Relaxed structures: F-43m ZnS(100) on I41/a SrMoO4(001)

2 cells of ZnS(100) on 1 of SrMoO4(001), with [001] along [100]; the film is strained by +0.4% and +0.4% in the plane and −0.4% along its normal. The learned potential PET-MAD placed the film on the substrate, for up to three pairs of terminations. DFT then relaxed up to 6 Å on each side of the interface, with the rest of the substrate held and the rest of the film rigid, and the same atoms of each slab alone.

The interface (7 Mo, 28 O, 14 S, 7 Sr and 14 Zn atoms), relaxed in r2SCAN+rVV10:
70
Lattice="5.3917 0 0 0 5.3917 0 0 0 51.2" pbc="T T F"
O 4.553 1.185 6.616
O 0.833 4.214 6.614
Mo 5.388 0.002 7.603
Sr 2.691 2.696 7.583
O 1.288 0.849 8.524
O 4.1 4.542 8.523
O 4.12 1.903 9.542
O 1.27 3.488 9.543
Sr 2.694 0 10.509
Mo 5.391 2.695 10.501
O 0.76 1.437 11.489
O 4.63 3.954 11.488
O 3.457 1.424 12.51
O 1.934 3.968 12.51
Sr 0 0 13.49
Mo 2.696 2.696 13.49
O 1.424 1.934 14.47
O 3.968 3.457 14.47
O 3.968 0.761 15.483
O 1.424 4.63 15.483
Mo 2.696 0 16.463
Sr 0 2.696 16.463
O 1.934 1.272 17.443
O 3.457 4.12 17.443
O 4.63 1.272 18.456
O 0.761 4.12 18.456
Mo 0 0 19.436
Sr 2.696 2.696 19.436
O 1.272 0.761 20.416
O 4.12 4.63 20.416
O 4.121 1.941 21.436
O 1.273 3.45 21.436
Mo 0.001 2.695 22.418
Sr 2.697 5.391 22.403
O 0.763 1.423 23.394
O 4.635 3.968 23.394
O 3.478 1.403 24.388
O 1.924 3.989 24.394
Mo 2.702 2.694 25.326
Sr 0.004 5.391 25.445
O 1.402 1.92 26.255
O 4.006 3.463 26.254
Zn 0.009 2.691 27.718
S 3.966 1.131 28.264
S 1.447 4.248 28.263
Zn 2.706 2.69 29.55
Zn 0.011 5.386 29.702
S 1.372 1.377 30.968
S 4.042 4.001 30.967
Zn 0.011 2.689 32.315
Zn 2.707 5.385 32.293
S 4.055 1.342 33.638
S 1.359 4.038 33.638
Zn 2.707 2.69 34.975
Zn 0.011 5.386 34.975
S 1.359 1.342 36.312
S 4.055 4.038 36.312
Zn 0.011 2.69 37.649
Zn 2.707 5.386 37.649
S 4.055 1.342 38.986
S 1.359 4.038 38.986
Zn 2.705 2.688 40.3
Zn 0.01 5.385 40.323
S 1.369 1.353 41.655
S 4.042 4.026 41.654
Zn 0.006 2.687 43.002
Zn 2.702 5.383 43.001
S 4.196 1.194 44.384
S 1.212 4.179 44.383
Zn 2.705 2.686 44.579

The strained slab of F-43m ZnS(100) alone (14 S and 14 Zn atoms), relaxed in r2SCAN+rVV10:
28
Lattice="5.3917 0 0 0 5.3917 0 0 0 30.24" pbc="T T F"
Zn 0.019 2.689 6.851
S 3.918 1.197 7.048
S 1.511 4.182 7.044
Zn 2.712 2.689 8.426
Zn 0.017 5.384 8.427
S 1.356 1.35 9.779
S 4.073 4.024 9.779
Zn 0.019 2.687 11.125
Zn 2.715 5.382 11.103
S 4.064 1.337 12.448
S 1.368 4.033 12.448
Zn 2.716 2.685 13.785
Zn 0.02 5.381 13.785
S 1.368 1.337 15.122
S 4.064 4.033 15.122
Zn 0.02 2.685 16.459
Zn 2.716 5.381 16.459
S 4.064 1.337 17.796
S 1.368 4.033 17.796
Zn 2.714 2.684 19.111
Zn 0.019 5.381 19.133
S 1.378 1.349 20.465
S 4.05 4.021 20.465
Zn 0.015 2.683 21.813
Zn 2.711 5.378 21.812
S 4.205 1.19 23.195
S 1.221 4.174 23.194
Zn 2.714 2.682 23.389

The interface (7 Mo, 28 O, 14 S, 7 Sr and 14 Zn atoms), relaxed in r2SCAN+rVV10:
70
Lattice="5.3917 0 0 0 5.3917 0 0 0 53.76" pbc="T T F"
O 4.553 1.185 6.999
O 0.833 4.214 6.997
Mo 5.388 0.002 7.986
Sr 2.691 2.696 7.966
O 1.288 0.849 8.907
O 4.1 4.542 8.906
O 4.12 1.903 9.925
O 1.27 3.488 9.926
Sr 2.694 0 10.892
Mo 5.391 2.695 10.884
O 0.76 1.437 11.872
O 4.63 3.954 11.871
O 3.457 1.424 12.893
O 1.934 3.968 12.893
Sr 0 0 13.873
Mo 2.696 2.696 13.873
O 1.424 1.934 14.853
O 3.968 3.457 14.853
O 3.968 0.761 15.866
O 1.424 4.63 15.866
Mo 2.696 0 16.846
Sr 0 2.696 16.846
O 1.934 1.272 17.826
O 3.457 4.12 17.826
O 4.63 1.272 18.84
O 0.761 4.12 18.84
Mo 0 0 19.82
Sr 2.696 2.696 19.82
O 1.272 0.761 20.8
O 4.12 4.63 20.8
O 4.077 1.959 21.807
O 1.322 3.427 21.821
Sr 2.705 0.018 22.829
Mo 0.009 2.675 22.752
O 0.677 1.359 23.721
O 4.747 3.966 23.765
O 2.233 4.147 24.934
O 3.286 1.445 24.979
Sr 5.236 5.36 25.771
Mo 2.466 2.707 25.938
O 0.812 2.347 26.373
O 3.579 3.145 27.301
S 1.91 0.175 27.866
Zn 3.014 3.991 28.996
Zn 0.767 1.036 29.499
S 4.484 5.261 30.489
S 1.872 2.699 30.577
Zn 3.219 1.28 31.857
Zn 0.469 4.006 31.893
S 4.541 2.629 33.211
S 1.846 5.347 33.208
Zn 0.497 1.292 34.545
Zn 3.193 3.988 34.545
S 1.845 2.64 35.882
S 4.541 5.336 35.882
Zn 3.193 1.292 37.219
Zn 0.497 3.988 37.219
S 4.541 2.64 38.556
S 1.845 5.336 38.556
Zn 0.497 1.292 39.893
Zn 3.193 3.988 39.893
S 1.845 2.639 41.212
S 4.541 5.336 41.242
Zn 3.172 1.309 42.563
Zn 0.512 3.968 42.561
S 4.541 2.637 43.911
S 1.843 5.333 43.91
Zn 0.175 0.965 45.167
Zn 3.513 4.303 45.163
S 4.533 5.335 46.771

The strained slab of F-43m ZnS(100) alone (14 S and 14 Zn atoms), relaxed in r2SCAN+rVV10:
28
Lattice="5.3917 0 0 0 5.3917 0 0 0 33.6" pbc="T T F"
S 1.839 5.341 7.229
Zn 0.824 0.973 8.849
Zn 2.864 4.325 8.848
S 1.845 2.648 10.109
S 4.539 5.343 10.108
Zn 3.209 1.317 11.457
Zn 0.477 3.976 11.456
S 4.541 2.645 12.802
S 1.845 5.341 12.78
Zn 0.497 1.297 14.125
Zn 3.193 3.993 14.125
S 1.845 2.645 15.462
S 4.541 5.341 15.462
Zn 3.193 1.297 16.799
Zn 0.497 3.993 16.799
S 4.541 2.645 18.136
S 1.845 5.341 18.136
Zn 0.497 1.297 19.473
Zn 3.193 3.993 19.473
S 1.845 2.644 20.793
S 4.541 5.341 20.822
Zn 3.172 1.314 22.143
Zn 0.512 3.973 22.142
S 4.541 2.642 23.491
S 1.843 5.338 23.491
Zn 0.175 0.97 24.747
Zn 3.513 4.308 24.744
S 4.533 5.34 26.352
